Relaxed point defects in CdHg3Te4 (P-43m)

Each is one defect in a periodic cell, named by the atoms that it adds and removes. Nearby atoms may have rearranged, and its site needn't be the most stable one. Unless it was free, the lattice is the bulk crystal's, which may come from another functional.

One Te vacancy (Cd6Hg18Te23, charge -2), relaxed in r2SCAN+rVV10:
47
Lattice="6.5249 -6.5249 6.5249 6.5249 -6.5249 -6.5249 6.5249 13.0498 0" pbc="T T T"
Te 11.419 -1.625 -4.864
Te 8.13 1.566 -4.846
Te 11.316 4.887 -4.788
Hg 6.747 -4.466 -4.602
Hg 9.971 -5.762 -4.022
Hg 13.011 -3.263 -3.186
Hg 6.496 3.224 -3.215
Hg 9.758 -0.094 -3.122
Hg 13.134 3.398 -3.122
Hg 9.8 6.701 -3.116
Te 8.263 -7.794 -1.85
Te 8 -1.868 -1.872
Te 5.033 -4.662 -1.757
Te 11.43 -4.979 -1.576
Te 14.687 -1.585 -1.591
Te 11.428 1.663 -1.606
Te 17.811 1.748 -1.621
Te 8.15 4.921 -1.592
Te 1.613 -1.473 -1.509
Te 4.896 1.624 -1.533
Cd 6.464 -6.444 -0.113
Hg 9.709 -3.205 -0.119
Cd 6.619 -0.156 -0.111
Hg 9.705 -9.408 -0.05
Hg 3.369 -3.225 -0.008
Cd 19.316 0.008 0.004
Cd 6.502 6.552 0.043
Cd 13.009 -6.682 0.071
Hg 16.258 -3.298 0.056
Cd 13.036 0.04 0.078
Hg 9.746 3.223 0.083
Hg 3.139 2.73 0.617
Te 8.144 -4.89 1.624
Te 11.385 -1.662 1.645
Te 14.699 1.748 1.615
Te 11.432 4.949 1.618
Te 8.125 8.254 1.623
Te 4.97 -1.605 1.713
Te 8.125 1.534 1.699
Te 11.49 -8.299 1.802
Hg 9.874 -6.483 3.206
Hg 9.756 6.582 3.218
Hg 13.101 3.358 3.318
Hg 6.633 -3.244 3.372
Hg 9.739 -0.132 3.404
Te 11.409 1.658 4.903
Te 8.299 -1.87 5.206

One Te vacancy (Cd6Hg18Te23, charge -1, atomic moments summing to 0.6 μB), relaxed in r2SCAN+rVV10:
47
Lattice="6.5249 -6.5249 6.5249 6.5249 -6.5249 -6.5249 6.5249 13.0498 0" pbc="T T T"
Te 11.379 -1.658 -4.846
Te 8.103 1.567 -4.839
Te 11.342 4.898 -4.788
Hg 6.974 -4.346 -4.529
Hg 9.913 -5.82 -3.939
Hg 13.055 -3.244 -3.197
Hg 6.484 3.232 -3.2
Hg 9.741 -0.085 -3.1
Hg 13.152 3.378 -3.134
Hg 9.787 6.685 -3.137
Te 7.976 -1.865 -1.87
Te 8.267 -7.806 -1.848
Te 5.065 -4.688 -1.804
Te 11.301 -11.285 -1.602
Te 11.403 -4.923 -1.603
Te 14.694 -1.574 -1.588
Te 11.428 1.665 -1.618
Te 8.148 4.912 -1.59
Te 1.602 -1.505 -1.508
Te 4.867 1.599 -1.505
Cd 6.469 -6.45 -0.112
Hg 3.38 -3.258 -0.052
Hg 9.684 -3.172 -0.098
Cd 6.614 -0.166 -0.087
Hg 9.702 -9.411 -0.032
Cd 12.986 -6.662 0.041
Cd 19.319 0.013 -0.008
Cd 6.491 6.521 0.046
Hg 16.241 -3.288 0.071
Cd 13.033 0.047 0.073
Hg 9.751 3.223 0.083
Hg 3.127 2.769 0.546
Te 8.155 -4.903 1.623
Te 11.389 -1.661 1.643
Te 14.695 1.751 1.615
Te 11.432 4.948 1.616
Te 8.135 8.231 1.608
Te 4.92 -1.601 1.695
Te 8.125 1.534 1.693
Te 11.523 -8.31 1.789
Hg 9.845 -6.533 3.235
Hg 9.771 6.584 3.221
Hg 13.066 3.336 3.316
Hg 6.639 -3.255 3.357
Hg 9.769 -0.103 3.386
Te 11.4 1.656 4.932
Te 8.28 -1.832 5.171

One Te vacancy (Cd6Hg18Te23, charge -3, atomic moments summing to 0.6 μB), relaxed in r2SCAN+rVV10:
47
Lattice="6.5249 -6.5249 6.5249 6.5249 -6.5249 -6.5249 6.5249 13.0498 0" pbc="T T T"
Te 11.417 -1.612 -4.876
Te 8.134 1.565 -4.831
Te 11.338 4.855 -4.789
Hg 6.685 -4.472 -4.655
Hg 9.443 -5.921 -4.038
Hg 12.955 -3.266 -3.165
Hg 6.452 3.176 -3.2
Hg 9.78 -0.099 -3.116
Hg 13.168 3.357 -3.137
Hg 9.826 6.66 -3.097
Te 8.3 -7.889 -1.781
Te 5.078 -4.697 -1.765
Te 8.023 -1.841 -1.818
Te 11.372 -5.021 -1.653
Te 11.36 -11.317 -1.639
Te 14.696 -1.605 -1.596
Te 11.45 1.667 -1.589
Te 8.129 4.926 -1.6
Te 1.67 -1.488 -1.504
Te 4.843 1.679 -1.458
Cd 6.526 -6.448 -0.093
Hg 9.793 -3.221 -0.127
Cd 6.589 -0.128 -0.105
Hg 9.772 -9.497 0.005
Cd 12.998 -6.615 0.017
Hg 3.478 -3.216 0.006
Cd 19.358 -0.033 0.007
Hg 16.273 -3.324 0.053
Cd 13.073 0.036 0.083
Hg 9.769 3.278 0.059
Cd 6.506 6.57 0.061
Hg 2.909 2.812 0.699
Te 8.201 -4.891 1.629
Te 8.108 1.619 1.645
Te 11.47 4.952 1.629
Te 8.181 8.249 1.603
Te 11.41 -1.633 1.656
Te 4.938 -1.535 1.746
Te 14.723 1.724 1.654
Te 11.565 -8.288 1.797
Hg 9.964 -6.468 3.208
Hg 9.785 6.583 3.245
Hg 6.647 -3.177 3.275
Hg 9.655 -0.082 3.319
Hg 13.119 3.357 3.363
Te 11.406 1.636 4.877
Te 8.286 -1.771 5.122

One Cd vacancy (Cd5Hg18Te24, charge -2), relaxed in r2SCAN+rVV10:
47
Lattice="6.5249 -6.5249 6.5249 6.5249 -6.5249 -6.5249 6.5249 13.0498 0" pbc="T T T"
Te 7.952 -5.095 -5.101
Te 11.627 5.093 -5.101
Hg 9.684 -6.42 -3.368
Hg 6.627 -3.372 -3.364
Hg 12.938 3.358 -3.365
Hg 9.901 6.421 -3.37
Hg 9.787 -0.004 -3.271
Hg 13.068 -3.245 -3.237
Hg 6.505 3.236 -3.234
Te 8.165 4.917 -1.65
Te 8.154 -8.156 -1.647
Te 4.887 -4.888 -1.638
Te 11.408 -4.913 -1.645
Te 8.128 -1.638 -1.642
Te 14.727 -1.61 -1.632
Te 4.843 1.611 -1.631
Te 11.441 1.636 -1.639
Hg 9.869 -9.867 -0.176
Hg 9.692 9.871 -0.165
Cd 13.039 -6.556 0.009
Cd 6.527 -6.521 0.009
Hg 9.757 -3.289 0
Cd 6.481 -0.01 0.008
Cd 13.094 0.012 0.013
Hg 9.808 3.292 -0.003
Cd 6.538 6.56 0.004
Hg 16.415 -3.164 0.107
Hg 3.158 3.169 0.112
Te 11.401 -8.19 1.633
Te 14.686 -4.874 1.611
Te 4.858 -1.654 1.636
Te 11.419 -1.626 1.622
Te 8.158 1.623 1.623
Te 14.72 1.655 1.637
Te 4.894 4.877 1.609
Te 8.176 8.185 1.639
Te 8.15 -4.895 1.676
Te 11.429 4.895 1.668
Hg 9.689 -6.701 3.323
Hg 6.356 -3.355 3.338
Hg 9.789 -0.004 3.304
Hg 13.216 3.353 3.336
Hg 9.894 6.688 3.325
Te 8.137 -1.667 4.893
Te 11.434 1.669 4.891
Te 7.937 -7.938 5.106
Te 5.109 -5.108 5.109

One Cd vacancy (Cd5Hg18Te24, charge -1, atomic moments summing to 0.6 μB), relaxed in r2SCAN+rVV10:
47
Lattice="6.5249 -6.5249 6.5249 6.5249 -6.5249 -6.5249 6.5249 13.0498 0" pbc="T T T"
Te 7.952 -5.098 -5.095
Te 11.622 5.101 -5.1
Hg 9.698 -6.446 -3.369
Hg 6.612 -3.359 -3.371
Hg 12.961 3.35 -3.374
Hg 9.886 6.432 -3.371
Hg 9.786 -0.002 -3.28
Hg 13.071 -3.244 -3.245
Hg 6.504 3.238 -3.24
Te 11.395 -4.911 -1.661
Te 8.129 -1.649 -1.655
Te 11.442 1.651 -1.655
Te 8.173 4.917 -1.658
Te 4.891 -4.893 -1.642
Te 14.717 -1.612 -1.627
Te 4.85 1.611 -1.629
Te 14.676 4.896 -1.643
Te 11.626 -11.616 -1.419
Te 7.931 11.637 -1.404
Hg 9.867 -9.864 -0.16
Hg 9.696 9.866 -0.177
Cd 6.524 -6.521 0.019
Cd 13.027 -6.547 0.003
Hg 9.77 -3.276 -0.001
Cd 6.488 -0.021 0.007
Cd 13.086 0.028 0.009
Hg 9.8 3.279 -0.003
Cd 6.544 6.551 0.004
Hg 16.407 -3.167 0.105
Hg 3.168 3.166 0.108
Te 11.385 -8.179 1.638
Te 14.682 -4.873 1.603
Te 4.856 -1.677 1.64
Te 11.424 -1.621 1.619
Te 8.156 1.62 1.621
Te 14.715 1.672 1.647
Te 4.891 4.873 1.603
Te 8.194 8.181 1.64
Te 8.156 -4.901 1.676
Te 11.43 4.895 1.674
Hg 9.688 -6.683 3.342
Hg 6.413 -3.341 3.338
Hg 9.791 -0.004 3.298
Hg 13.184 3.342 3.35
Hg 9.888 6.654 3.335
Te 8.144 -1.66 4.908
Te 11.431 1.665 4.905

One interstitial Te atom (Cd6Hg18Te25, charge -2), relaxed in r2SCAN+rVV10:
49
Lattice="6.5249 -6.5249 6.5249 6.5249 -6.5249 -6.5249 6.5249 13.0498 0" pbc="T T T"
Te 8.389 -4.97 -4.985
Te 11.439 4.944 -4.93
Te 11.489 -1.317 -4.706
Hg 10 -6.676 -3.397
Hg 6.674 -3.409 -3.409
Hg 9.971 6.717 -3.276
Hg 9.606 0.248 -3.189
Hg 13.002 3.441 -3.181
Hg 12.942 -3.08 -3.086
Te 8.149 5.132 -1.808
Te 8.184 -1.697 -1.673
Te 8.196 -8.043 -1.574
Te 11.44 -4.927 -1.577
Te 4.979 -4.733 -1.586
Te 14.846 -1.617 -1.623
Te 11.403 1.754 -1.586
Te 5.632 2.12 -1.571
Te 17.896 1.293 -1.365
Te 3.955 -0.417 -0.795
Hg 9.24 3.052 -0.263
Cd 13.214 0.092 -0.129
Hg 16.202 3.151 -0.057
Hg 9.628 -3.505 0.029
Hg 3.287 -2.965 0.035
Cd 0.347 -0.284 -0.047
Cd 6.66 6.648 0.033
Cd 6.562 -6.405 0.062
Cd 13.12 -6.435 0.132
Hg 16.377 -3.424 0.079
Hg 3.823 3.231 0.132
Cd 6.562 -0.498 0.294
Te 11.075 -1.268 1.202
Te 10.997 5.012 1.152
Te 11.495 -8.314 1.494
Te 7.867 1.618 1.694
Te 14.557 1.694 1.714
Te 8.176 8.396 1.653
Te 14.496 -4.614 1.781
Te 8.154 -4.961 1.917
Te 5.271 -2.069 2.268
Hg 12.258 3.275 2.814
Hg 9.53 -7.134 3.102
Hg 12.548 -2.492 3.083
Hg 9.811 6.629 3.123
Hg 9.5 -0.036 3.283
Hg 6.747 -3.513 4.142
Te 14.1 4.376 4.552
Te 11.32 1.484 4.843
Te 8.4 -1.647 5.296

One interstitial Hg atom (Cd6Hg19Te24, charge +2), relaxed in r2SCAN+rVV10:
49
Lattice="6.5249 -6.5249 6.5249 6.5249 -6.5249 -6.5249 6.5249 13.0498 0" pbc="T T T"
Te 11.447 -1.635 -4.871
Te 8.179 1.593 -4.898
Te 11.397 4.882 -4.889
Te 8.098 -4.831 -4.835
Hg 9.832 0.01 -3.266
Hg 12.997 3.247 -3.273
Hg 9.767 6.477 -3.255
Hg 9.789 -6.539 -3.133
Hg 6.385 -3.089 -3.084
Te 4.958 1.679 -1.693
Te 11.458 -4.874 -1.646
Te 8.215 -1.615 -1.615
Te 14.661 -1.618 -1.608
Te 11.432 1.618 -1.613
Te 17.884 1.619 -1.627
Te 8.17 4.902 -1.561
Te 14.633 4.87 -1.638
Te 11.428 8.103 -1.644
Cd 6.539 -6.538 0.005
Cd 13.035 -6.497 0.003
Hg 9.835 -3.28 -0.019
Hg 16.278 -3.238 0.001
Hg 3.263 0.002 -0.001
Cd 6.609 0.006 0.007
Cd 13.047 0.004 0.021
Cd 19.486 0.011 0.015
Hg 9.821 3.234 0.002
Hg 16.264 3.272 -0.019
Hg 3.27 3.386 -0.009
Cd 6.52 6.527 0.02
Hg 9.768 9.648 -0.02
Te 11.425 -8.177 1.582
Te 8.154 -4.874 1.592
Te 11.389 -1.613 1.632
Te 8.177 1.643 1.64
Te 14.711 1.611 1.636
Te 11.397 4.935 1.621
Te 4.95 -1.693 1.673
Te 8.125 8.154 1.657
Hg 9.788 -6.538 3.135
Hg 13.248 -3.073 3.085
Hg 12.848 3.072 3.081
Hg 9.803 0.034 3.266
Hg 6.576 3.277 3.253
Hg 9.74 6.502 3.258
Hg 6.668 -3.431 3.44
Te 14.609 4.848 4.842
Te 8.144 -1.579 4.886
Te 11.397 1.623 4.955

One interstitial Hg atom (Cd6Hg19Te24, charge +1, atomic moments summing to 0.6 μB), relaxed in r2SCAN+rVV10:
49
Lattice="6.5249 -6.5249 6.5249 6.5249 -6.5249 -6.5249 6.5249 13.0498 0" pbc="T T T"
Cd 13.032 6.518 -6.503
Te 11.447 -1.634 -4.869
Te 8.191 1.613 -4.917
Te 11.415 4.887 -4.892
Te 8.067 -4.794 -4.784
Hg 9.81 0.005 -3.269
Hg 13.006 3.255 -3.259
Hg 9.797 6.511 -3.261
Hg 9.79 -6.534 -3.184
Hg 6.426 -3.122 -3.109
Te 4.994 1.726 -1.738
Te 11.448 -4.881 -1.637
Te 8.187 -1.586 -1.59
Te 14.677 -1.624 -1.613
Te 11.417 1.623 -1.618
Te 17.91 1.588 -1.6
Te 8.17 4.925 -1.606
Te 14.646 4.883 -1.631
Te 11.416 8.134 -1.611
Cd 13.041 -6.506 0.011
Hg 9.813 -3.275 -0.022
Hg 16.318 -3.251 -0.019
Hg 3.258 0.004 -0.005
Cd 6.534 0.015 0.021
Cd 13.048 0.003 -0.001
Hg 9.78 3.246 -0.017
Hg 3.286 3.326 0.006
Hg 16.287 3.272 -0.024
Cd 6.52 6.527 0.01
Cd 13.054 6.516 0.012
Hg 9.756 9.711 0.001
Te 11.417 -8.165 1.601
Te 8.163 -4.888 1.604
Te 11.39 -1.602 1.607
Te 8.157 1.638 1.637
Te 14.713 1.6 1.607
Te 11.383 4.912 1.605
Te 4.976 -1.735 1.732
Te 8.123 8.153 1.661
Hg 13.186 -3.12 3.113
Hg 12.916 3.119 3.108
Hg 9.786 -6.536 3.186
Hg 9.775 0.005 3.263
Hg 6.568 3.271 3.266
Hg 9.76 6.508 3.255
Hg 6.628 -3.402 3.413
Te 14.576 4.797 4.794
Te 8.156 -1.61 4.921
Te 11.403 1.603 4.911

One interstitial Cd atom (Cd7Hg18Te24, charge +2), relaxed in r2SCAN+rVV10:
49
Lattice="6.5249 -6.5249 6.5249 6.5249 -6.5249 -6.5249 6.5249 13.0498 0" pbc="T T T"
Te 8.178 1.593 -4.899
Te 11.397 4.879 -4.886
Te 8.1 -4.846 -4.849
Hg 9.834 0.013 -3.267
Hg 13.008 3.248 -3.273
Hg 9.767 6.477 -3.255
Hg 9.789 -6.537 -3.152
Hg 6.377 -3.086 -3.077
Te 4.955 1.666 -1.676
Te 11.454 -4.881 -1.647
Te 8.22 -1.619 -1.619
Te 14.658 -1.621 -1.61
Te 11.436 1.621 -1.616
Te 17.879 1.624 -1.63
Te 8.169 4.901 -1.563
Te 14.639 4.879 -1.639
Te 11.423 8.107 -1.638
Cd 6.538 -6.537 0.006
Cd 13.034 -6.5 0.005
Hg 9.836 -3.285 -0.018
Hg 16.277 -3.237 0
Cd 3.26 0.003 -0.003
Cd 6.621 0.003 0.007
Cd 13.047 0.003 0.022
Cd 19.471 0.011 0.01
Hg 9.822 3.234 0
Hg 16.264 3.279 -0.017
Hg 3.271 3.371 -0.007
Cd 6.519 6.526 0.019
Hg 9.771 9.668 -0.016
Te 11.423 -8.174 1.587
Te 8.158 -4.879 1.594
Te 11.387 -1.614 1.633
Te 8.178 1.645 1.642
Te 14.713 1.611 1.634
Te 4.918 4.89 1.65
Te 11.397 4.933 1.622
Te 8.129 8.155 1.65
Te 4.947 -1.68 1.663
Hg 13.253 -3.068 3.08
Hg 12.843 3.064 3.075
Hg 9.787 -6.537 3.152
Hg 9.802 0.034 3.267
Hg 6.567 3.275 3.253
Hg 9.737 6.501 3.257
Hg 6.679 -3.434 3.445
Te 8.149 -1.581 4.895
Te 14.613 4.861 4.854
Te 11.397 1.623 4.954

Te in place of one Cd atom (Cd5Hg18Te25, charge +1, atomic moments summing to 0.6 μB), relaxed in r2SCAN+rVV10:
48
Lattice="6.5249 -6.5249 6.5249 6.5249 -6.5249 -6.5249 6.5249 13.0498 0" pbc="T T T"
Te 8.157 1.616 -4.854
Te 11.508 4.885 -4.943
Te 8.244 -4.694 -4.692
Hg 13.028 -3.283 -3.255
Hg 9.831 6.396 -3.307
Hg 9.787 -6.595 -3.221
Hg 9.781 -0.033 -3.247
Hg 12.997 3.211 -3.25
Hg 6.378 -3.161 -3.131
Te 17.755 1.774 -1.79
Te 11.394 -4.902 -1.625
Te 14.666 -1.704 -1.57
Te 8.15 -1.621 -1.587
Te 4.859 1.646 -1.624
Te 11.4 1.603 -1.602
Te 8.16 4.867 -1.633
Te 14.631 4.883 -1.627
Te 11.365 8.112 -1.625
Cd 6.537 -6.482 0.001
Cd 13.074 -6.476 -0.018
Hg 9.794 -3.269 0.016
Cd 13.058 -0.007 -0.006
Cd 6.543 0.071 -0.02
Hg 3.323 3.341 0.014
Hg 9.781 3.255 0.006
Cd 6.576 6.527 -0.015
Hg 16.341 -3.292 0.068
Hg 16.22 3.341 0.106
Hg 9.806 9.719 0.091
Te 11.435 -8.11 1.608
Te 4.883 -1.569 1.577
Te 11.429 -1.634 1.626
Te 14.705 1.569 1.648
Te 11.454 4.881 1.602
Te 8.146 -4.883 1.651
Te 8.158 1.643 1.651
Te 4.946 4.938 1.651
Te 8.158 8.12 1.681
Hg 6.539 -3.167 3.193
Hg 9.761 -0.047 3.233
Hg 12.907 3.082 3.189
Hg 9.714 6.329 3.235
Hg 9.792 -6.513 3.255
Hg 13.03 -3.271 3.261
Te 14.734 4.704 4.752
Te 8.142 -1.636 4.915
Te 11.372 1.56 4.93
Te 6.853 -6.12 6.146

Hg in place of one Te atom (Cd6Hg19Te23, charge +2), loosely relaxed in r2SCAN+rVV10:
48
Lattice="6.5249 -6.5249 6.5249 6.5249 -6.5249 -6.5249 6.5249 13.0498 0" pbc="T T T"
Te 11.352 4.838 -4.86
Te 11.406 -1.645 -4.81
Hg 7.76 -5.27 -4.489
Hg 9.765 0.08 -3.285
Hg 13.011 3.162 -3.32
Hg 9.685 6.505 -3.315
Hg 6.524 3.252 -3.241
Hg 10.085 -6.876 -2.923
Hg 6.179 -2.963 -2.923
Te 11.433 -11.363 -1.598
Te 11.423 -4.85 -1.638
Te 1.656 -1.623 -1.611
Te 8.208 -1.633 -1.628
Te 14.645 -1.617 -1.616
Te 4.911 1.531 -1.619
Te 11.411 1.613 -1.606
Te 14.582 4.841 -1.616
Te 8.122 4.893 -1.605
Te 11.355 8.071 -1.604
Hg 3.589 3.59 -0.347
Hg 16.272 -3.29 -0.077
Cd 13.042 -6.473 0.045
Hg 9.808 -3.258 0.05
Cd 6.6 0.003 0.048
Cd 13.017 -0.019 0.024
Hg 16.23 3.205 0.025
Hg 9.815 3.309 -0.035
Cd 13.043 6.527 0.044
Hg 9.721 9.741 0.027
Cd 6.529 6.507 0.06
Te 11.383 -8.164 1.575
Te 8.16 -4.899 1.607
Te 14.666 -4.865 1.632
Te 4.898 -1.652 1.572
Te 8.227 1.632 1.617
Te 11.416 -1.646 1.673
Te 14.608 1.641 1.65
Te 11.419 4.907 1.655
Te 8.186 8.108 1.676
Hg 9.752 -6.516 3.231
Hg 6.541 -3.302 3.216
Hg 6.623 3.22 3.222
Hg 9.8 0.003 3.285
Hg 12.999 3.274 3.301
Hg 9.823 6.493 3.324
Te 8.065 -1.617 4.898
Te 11.436 1.597 4.939
Cd 12.838 6.324 6.378

Hg in place of one Te atom (Cd6Hg19Te23, charge -2), loosely relaxed in r2SCAN+rVV10:
48
Lattice="6.5249 -6.5249 6.5249 6.5249 -6.5249 -6.5249 6.5249 13.0498 0" pbc="T T T"
Te 8.046 1.481 -4.787
Te 11.22 4.671 -4.841
Hg 7.271 -2.826 -4.614
Hg 9.938 -6.07 -4.17
Hg 7.044 -5.713 -4.234
Hg 13.014 -3.146 -3.218
Hg 13.195 3.418 -3.164
Hg 9.859 -0.078 -3.103
Hg 9.905 6.574 -3.105
Te 8.372 -7.931 -1.773
Te 5.103 -4.706 -1.827
Te 11.408 -4.928 -1.736
Te 8.072 -1.754 -1.746
Te 14.75 -1.596 -1.592
Te 11.494 1.692 -1.597
Te 8.151 4.905 -1.618
Te 11.455 -11.308 -1.549
Te 1.696 -1.617 -1.507
Te 4.809 1.754 -1.437
Cd 6.525 -6.496 -0.153
Cd 12.964 -6.568 -0.092
Hg 9.806 -3.271 -0.113
Cd 6.543 -0.065 -0.106
Hg 16.137 -3.519 0.002
Hg 3.455 -3.414 0.028
Cd 13.072 0.012 0.042
Hg 16.177 3.396 0.036
Cd 6.541 6.604 -0.026
Hg 9.78 3.254 0.05
Hg 3.129 2.768 0.855
Te 8.133 -4.877 1.595
Te 11.39 -1.635 1.609
Te 8.084 1.643 1.62
Te 4.937 4.988 1.611
Te 11.478 4.952 1.602
Te 11.274 -8.025 1.697
Te 5.075 -1.75 1.662
Te 14.712 1.624 1.69
Te 8.184 8.18 1.658
Hg 9.639 -0.065 3.239
Hg 12.965 -3.301 3.296
Hg 13.113 3.337 3.293
Hg 9.882 6.595 3.295
Hg 9.743 -6.337 3.373
Hg 6.786 -3.172 3.408
Te 11.406 1.637 4.813
Te 8.371 -1.679 5.126
Cd 12.697 6.209 6.38

Hg in place of one Te atom (Cd6Hg19Te23, charge -4), relaxed in r2SCAN+rVV10:
48
Lattice="6.5249 -6.5249 6.5249 6.5249 -6.5249 -6.5249 6.5249 13.0498 0" pbc="T T T"
Te 11.359 4.848 -4.86
Te 8.178 1.51 -4.797
Hg 7.973 -2.911 -4.481
Hg 9.977 -5.289 -4.296
Hg 7.07 -5.702 -3.884
Hg 6.488 3.125 -3.207
Hg 12.898 -3.159 -3.137
Hg 9.857 -0.165 -3.111
Hg 13.157 3.384 -3.105
Hg 9.845 6.601 -3.078
Te 8.315 -7.954 -1.679
Te 5.041 -4.77 -1.647
Te 14.709 -1.63 -1.565
Te 11.454 1.656 -1.571
Te 17.857 1.675 -1.635
Te 8.104 4.915 -1.583
Te 8.194 11.327 -1.624
Te 11.422 -4.958 -1.526
Te 8.068 -1.669 -1.518
Te 4.82 1.717 -1.481
Hg 1.951 1.839 -0.301
Hg 9.788 -9.574 0.05
Hg 9.814 -3.244 0.023
Hg 9.736 3.256 0.038
Cd 13.051 6.511 0
Cd 13.005 -6.627 0.059
Hg 16.294 -3.38 0.077
Hg 3.453 -3.251 0.086
Cd 6.459 -0.021 0.056
Cd 13.063 -0.01 0.064
Cd 6.431 6.48 0.151
Te 14.746 1.613 1.638
Te 4.76 4.767 1.569
Te 8.102 8.208 1.63
Te 8.158 -4.917 1.702
Te 11.444 -1.604 1.724
Te 8.07 1.698 1.704
Te 11.417 4.884 1.676
Te 11.553 -8.313 1.824
Te 4.806 -1.507 1.823
Hg 9.937 -6.536 3.236
Hg 6.564 -3.141 3.254
Hg 9.611 -0.043 3.294
Hg 13.089 3.201 3.283
Hg 9.735 6.578 3.251
Te 11.405 1.573 4.9
Te 8.251 -1.699 5.04
Cd 12.965 6.452 6.416

Hg in place of one Te atom (Cd6Hg19Te23, charge +1, atomic moments summing to 0.5 μB), loosely relaxed in r2SCAN+rVV10:
48
Lattice="6.5249 -6.5249 6.5249 6.5249 -6.5249 -6.5249 6.5249 13.0498 0" pbc="T T T"
Te 8.161 1.63 -4.882
Hg 7.973 -4.976 -4.811
Te 11.425 -1.643 -4.753
Te 11.389 4.847 -4.783
Hg 9.838 -6.57 -3.419
Hg 6.311 -3.203 -3.347
Hg 9.721 0.028 -3.192
Hg 6.511 3.202 -3.234
Hg 13.064 3.19 -3.182
Hg 9.729 6.529 -3.217
Te 8.142 -8.12 -1.655
Te 8.119 -1.73 -1.694
Te 11.403 -11.368 -1.563
Te 11.385 -4.941 -1.644
Te 1.635 -1.629 -1.559
Te 14.656 -1.621 -1.601
Te 4.895 1.516 -1.56
Te 11.395 1.596 -1.566
Te 8.104 4.873 -1.594
Te 11.403 8.122 -1.599
Hg 3.572 3.548 -0.24
Hg 16.301 -3.253 -0.015
Hg 9.842 -3.227 -0.029
Cd 6.606 -0.084 0.04
Hg 9.795 3.299 0.016
Hg 16.209 3.287 0.022
Cd 13.033 6.485 0.03
Hg 9.795 9.761 0.043
Cd 13.022 -6.484 0.05
Cd 13.025 -0.03 0.062
Cd 6.524 6.5 0.081
Te 11.294 -8.061 1.597
Te 8.174 -4.891 1.57
Te 4.991 -1.732 1.631
Te 8.177 1.608 1.635
Te 11.398 -1.658 1.696
Te 14.655 1.623 1.664
Te 11.421 4.892 1.699
Te 8.162 8.147 1.669
Hg 9.674 -6.472 3.285
Hg 6.585 -3.382 3.26
Hg 9.76 -0.008 3.304
Hg 6.576 3.166 3.322
Hg 13.029 3.231 3.311
Hg 9.788 6.531 3.308
Te 8.072 -1.658 4.95
Te 11.416 1.589 4.957
Cd 12.817 6.337 6.422

Hg in place of one Te atom (Cd6Hg19Te23, charge -1, atomic moments summing to 0.6 μB), relaxed in r2SCAN+rVV10:
48
Lattice="6.5249 -6.5249 6.5249 6.5249 -6.5249 -6.5249 6.5249 13.0498 0" pbc="T T T"
Te 8.022 1.508 -4.801
Te 11.246 4.709 -4.847
Hg 7.369 -2.833 -4.366
Hg 7.068 -5.778 -4.148
Hg 9.993 -5.993 -3.955
Hg 9.891 -0.009 -3.188
Hg 6.461 3.26 -3.2
Hg 13.189 3.379 -3.193
Hg 9.858 6.598 -3.161
Te 8.334 -7.951 -1.75
Te 5.091 -4.743 -1.806
Te 11.433 -4.843 -1.721
Te 8.13 -1.676 -1.726
Te 11.453 -11.331 -1.582
Te 1.679 -1.635 -1.567
Te 14.737 -1.6 -1.594
Te 11.494 1.693 -1.609
Te 8.166 4.905 -1.616
Te 4.765 1.761 -1.427
Cd 12.972 -6.578 -0.114
Hg 9.754 -3.284 -0.063
Cd 6.518 -0.03 -0.108
Cd 13.025 6.528 -0.121
Hg 16.147 -3.467 0.022
Hg 3.415 -3.371 -0.02
Cd 13.043 -0.014 0.031
Hg 9.784 3.246 0.038
Hg 16.212 3.361 -0.009
Cd 6.559 6.589 -0.017
Hg 3.043 2.799 0.733
Te 8.131 -4.909 1.609
Te 4.994 -1.672 1.63
Te 11.382 -1.66 1.621
Te 8.123 1.601 1.624
Te 11.449 4.931 1.617
Te 4.934 4.965 1.585
Te 8.197 8.186 1.642
Te 11.365 -8.108 1.663
Te 14.689 1.631 1.651
Hg 6.565 3.39 3.224
Hg 9.705 -0.062 3.28
Hg 13.065 3.296 3.274
Hg 9.851 6.575 3.284
Hg 9.795 -6.395 3.355
Hg 6.718 -3.175 3.362
Te 11.4 1.63 4.866
Te 8.326 -1.706 5.095
Cd 12.739 6.226 6.373

Hg in place of one Te atom (Cd6Hg19Te23, charge -3, atomic moments summing to 0.6 μB), loosely relaxed in r2SCAN+rVV10:
48
Lattice="6.5249 -6.5249 6.5249 6.5249 -6.5249 -6.5249 6.5249 13.0498 0" pbc="T T T"
Te 8.158 1.398 -4.86
Te 11.218 4.758 -4.919
Hg 7.628 -2.683 -4.706
Hg 6.966 -5.467 -4.241
Hg 9.624 -6.173 -3.374
Hg 13.017 -3.048 -3.342
Hg 13.126 3.377 -3.323
Hg 9.895 -0.183 -3.073
Hg 9.915 6.554 -3.026
Te 5.121 -4.679 -1.819
Te 8.212 -8.138 -1.612
Te 11.534 -4.776 -1.6
Te 8.022 -1.725 -1.642
Te 14.744 -1.597 -1.609
Te 11.501 1.67 -1.635
Te 4.835 1.812 -1.575
Te 8.13 4.872 -1.628
Te 1.672 -1.555 -1.544
Cd 12.971 -6.646 -0.1
Cd 6.481 -6.468 -0.107
Cd 19.336 -0.102 -0.094
Cd 6.488 0.04 -0.101
Hg 16.207 -3.513 -0.028
Hg 3.483 -3.275 -0.032
Hg 9.79 -3.183 -0.026
Cd 13.082 0.016 0.029
Hg 9.792 3.244 0.007
Cd 6.499 6.537 0.021
Hg 9.777 -9.754 0.086
Hg 3.151 2.052 0.869
Te 4.791 4.874 1.489
Te 8.1 -4.852 1.59
Te 11.429 -1.581 1.648
Te 8.112 1.654 1.634
Te 11.447 4.94 1.615
Te 8.204 8.194 1.56
Te 11.319 -8.096 1.731
Te 4.891 -1.52 1.684
Te 14.739 1.569 1.71
Hg 13.059 -3.388 3.154
Hg 6.692 -3.003 3.218
Hg 9.783 -6.349 3.28
Hg 9.609 -0.073 3.3
Hg 13.161 3.341 3.265
Hg 9.832 6.613 3.278
Te 11.449 1.617 4.793
Te 4.938 -4.749 4.851
Te 8.345 -1.759 5.079
